Relaxed structures: Fm-3m NaI(110) on Immm CsS(101)

4 cells of NaI(110) on 3 of CsS(101), with [001] along [11-1]; the film is strained by −0.5% and −1.5% in the plane and +0.8% along its normal. The learned potential PET-MAD placed the film on the substrate, for up to three pairs of terminations. DFT then relaxed up to 6 Å on each side of the interface, with the rest of the substrate held and the rest of the film rigid, and the same atoms of each slab alone.

The interface (30 Cs, 32 I, 32 Na and 30 S atoms), relaxed in r2SCAN+rVV10:
124
Lattice="6.3054 0 0 0.1746 17.8952 0 0 0 51.2" pbc="T T F"
Cs 5.936 4.771 6.75
Cs 3.893 10.736 6.75
Cs 1.849 16.701 6.75
S 1.467 2.15 7.868
S 2.705 3.867 7.854
S 5.729 8.115 7.868
S 0.661 9.832 7.854
S 3.685 14.08 7.868
S 4.923 15.797 7.854
Cs 4.609 1.216 9.021
Cs 2.565 7.181 9.021
Cs 0.522 13.146 9.021
Cs 1.7 3.295 11.117
Cs 5.962 9.26 11.117
Cs 3.918 15.225 11.117
S 3.603 0.637 12.3
S 4.827 2.35 12.3
S 1.56 6.602 12.3
S 2.784 8.315 12.3
S 5.821 12.567 12.3
S 0.74 14.28 12.3
Cs 4.69 5.659 13.475
Cs 2.647 11.624 13.475
Cs 0.603 17.589 13.475
Cs 3.785 1.801 15.568
Cs 1.741 7.766 15.568
Cs 6.003 13.731 15.568
S 0.61 0.858 16.744
S 3.648 5.11 16.744
S 4.872 6.823 16.744
S 1.604 11.075 16.744
S 2.828 12.788 16.744
S 5.866 17.04 16.744
Cs 0.473 4.167 17.919
Cs 4.735 10.132 17.919
Cs 2.691 16.097 17.919
Cs 5.873 0.309 20.012
Cs 3.829 6.274 20.012
Cs 1.786 12.239 20.012
S 5.736 3.618 21.187
S 0.655 5.331 21.187
S 3.692 9.583 21.187
S 4.916 11.296 21.187
S 1.649 15.548 21.187
S 2.873 17.261 21.187
Cs 2.511 2.619 22.193
Cs 0.496 8.666 22.237
Cs 4.88 14.601 22.193
Cs 5.837 4.721 24.506
Cs 2.226 16.46 24.521
Cs 4.107 10.771 24.578
Cs 2.882 7.105 25.155
S 2.603 3.788 25.334
S 0.939 9.796 25.415
S 4.373 13.887 25.402
S 1.358 2.105 25.537
S 5.5 15.646 25.492
Cs 4.562 1.011 25.615
S 6.093 8.105 25.967
Cs 1.154 13.143 26.677
Na 0.296 10.016 28.09
I 2.96 15.996 28.441
Na 0.919 2.302 28.48
I 3.638 11.028 28.479
Na 6.027 15.941 28.509
Na 0.328 6.674 28.649
I 3.505 6.644 28.661
I 3.948 2.354 28.821
Na 3.417 13.449 30.596
I 0.262 13.457 30.552
I 0.503 4.487 30.845
Na 3.544 8.955 30.819
I 0.229 0.062 30.866
Na 3.37 0.067 30.871
I 0.396 8.902 30.885
Na 3.646 4.519 30.95
I 3.499 11.244 33.04
Na 0.343 11.282 33.013
Na 0.415 15.632 33.004
I 3.563 15.637 33.037
Na 0.298 2.257 33.112
Na 0.412 6.699 33.136
I 3.561 6.755 33.142
I 3.455 2.262 33.169
I 0.28 0.023 35.37
Na 3.433 0.023 35.37
I 0.324 4.497 35.37
Na 3.476 4.497 35.37
I 0.367 8.971 35.37
Na 3.52 8.971 35.37
I 0.411 13.445 35.37
Na 3.564 13.445 35.37
Na 0.302 2.26 37.644
I 3.454 2.26 37.644
Na 0.345 6.734 37.644
I 3.498 6.734 37.644
Na 0.389 11.208 37.644
I 3.542 11.208 37.644
Na 0.433 15.682 37.644
I 3.585 15.682 37.644
I 0.28 0.023 39.918
Na 3.433 0.023 39.918
I 0.324 4.497 39.918
Na 3.476 4.497 39.918
I 0.367 8.971 39.918
Na 3.52 8.971 39.918
I 0.411 13.445 39.918
Na 3.564 13.445 39.918
I 3.454 2.262 42.146
I 3.498 6.736 42.146
I 3.542 11.21 42.146
I 3.585 15.684 42.146
Na 0.304 2.261 42.285
Na 0.348 6.735 42.285
Na 0.391 11.208 42.285
Na 0.435 15.682 42.285
Na 3.43 0.027 44.23
Na 3.474 4.501 44.23
Na 3.518 8.975 44.23
Na 3.561 13.448 44.23
I 0.279 0.021 44.504
I 0.323 4.495 44.504
I 0.366 8.968 44.504
I 0.41 13.442 44.504

The strained slab of Fm-3m NaI(110) alone (32 I and 32 Na atoms), relaxed in r2SCAN+rVV10:
64
Lattice="6.3054 0 0 0.1746 17.8952 0 0 0 30.24" pbc="T T F"
I 3.455 2.256 7.128
I 3.498 6.73 7.128
I 3.542 11.204 7.128
I 3.586 15.678 7.128
Na 0.299 2.264 7.426
Na 0.343 6.738 7.426
Na 0.387 11.212 7.426
Na 0.43 15.686 7.426
Na 3.433 0.02 9.339
Na 3.477 4.494 9.339
Na 3.52 8.968 9.339
Na 3.564 13.442 9.339
I 0.28 0.026 9.511
I 0.323 4.5 9.511
I 0.367 8.974 9.511
I 0.41 13.447 9.511
I 3.455 2.259 11.702
I 3.499 6.733 11.702
I 3.543 11.207 11.702
I 3.586 15.681 11.702
Na 0.302 2.261 11.76
Na 0.346 6.735 11.76
Na 0.39 11.209 11.76
Na 0.433 15.682 11.76
I 0.282 0.022 13.978
Na 3.435 0.022 13.978
I 0.326 4.496 13.978
Na 3.479 4.496 13.978
I 0.37 8.97 13.978
Na 3.522 8.97 13.978
I 0.413 13.444 13.978
Na 3.566 13.444 13.978
Na 0.304 2.259 16.252
I 3.457 2.259 16.252
Na 0.348 6.733 16.252
I 3.501 6.733 16.252
Na 0.392 11.207 16.252
I 3.544 11.207 16.252
Na 0.435 15.681 16.252
I 3.588 15.681 16.252
I 0.282 0.022 18.526
Na 3.435 0.022 18.526
I 0.326 4.496 18.526
Na 3.479 4.496 18.526
I 0.37 8.97 18.526
Na 3.522 8.97 18.526
I 0.413 13.444 18.526
Na 3.566 13.444 18.526
I 3.457 2.261 20.754
I 3.5 6.735 20.754
I 3.544 11.209 20.754
I 3.588 15.683 20.754
Na 0.307 2.26 20.893
Na 0.35 6.734 20.893
Na 0.394 11.207 20.893
Na 0.438 15.681 20.893
Na 3.433 0.026 22.838
Na 3.477 4.5 22.838
Na 3.52 8.973 22.838
Na 3.564 13.447 22.838
I 0.282 0.02 23.112
I 0.325 4.493 23.112
I 0.369 8.967 23.112
I 0.413 13.441 23.112
